Relaxed surfaces of Be2Ge5N8 (Pnma)

Miller indices refer to the conventional cell with roughly a = 5.0 Å, b = 6.1 Å, c = 20.9 Å. A slab's termination, or an adsorbate's site, needn't be the most stable one. Unless it was free, the lattice is the bulk crystal's, which may come from another functional.

A (001) slab (8 Be, 20 Ge and 32 N atoms), relaxed in r2SCAN:
60
Lattice="4.9259 0 0 0 6.0668 0 0 0 33.3024" pbc="T T F"
N 3.913 1.517 7.026
N 3.937 4.55 7.134
Be 0.585 1.517 7.312
Be 0.61 4.55 7.317
Ge 3.207 0.01 7.797
N 1.305 3.05 7.813
Ge 3.207 3.024 7.797
N 1.305 6.051 7.813
N 3.795 0.066 9.606
N 3.795 2.967 9.606
Ge 0.694 3.046 9.651
Ge 0.694 6.054 9.651
N 1.378 1.517 10.392
N 1.231 4.55 10.537
Ge 3.205 1.517 10.561
N 3.706 1.517 12.315
Ge 1.739 4.55 12.291
N 3.557 4.55 12.457
Ge 4.214 0.016 13.227
Ge 4.214 3.018 13.227
N 1.119 3.11 13.264
N 1.119 5.99 13.264
N 3.635 0.028 15.009
Ge 1.754 3.037 15.008
N 3.635 3.005 15.009
Ge 1.754 6.063 15.008
N 1.073 1.517 15.839
Be 4.19 1.517 15.822
Be 4.216 4.55 15.81
N 1.098 4.55 15.898
N 3.561 4.55 17.405
Be 1.727 1.517 17.481
N 3.536 1.517 17.463
Be 1.753 4.55 17.492
N 1.172 0.028 18.293
N 1.172 3.005 18.293
Ge 4.217 3.037 18.295
Ge 4.217 6.063 18.295
N 3.582 3.11 20.039
N 3.582 5.99 20.039
Ge 1.751 0.016 20.075
Ge 1.751 3.018 20.075
N 1.094 4.55 20.845
N 1.243 1.517 20.987
Ge 4.202 4.55 21.011
Ge 0.742 1.517 22.741
N 3.694 4.55 22.766
N 3.841 1.517 22.91
N 1.332 0.066 23.697
N 1.332 2.967 23.697
Ge 3.157 3.046 23.651
Ge 3.157 6.054 23.651
Ge 0.744 0.01 25.505
Ge 0.744 3.024 25.505
N 3.768 3.05 25.49
N 3.768 6.051 25.49
Be 3.048 1.517 25.991
Be 3.073 4.55 25.986
N 1.474 4.55 26.169
N 1.45 1.517 26.276
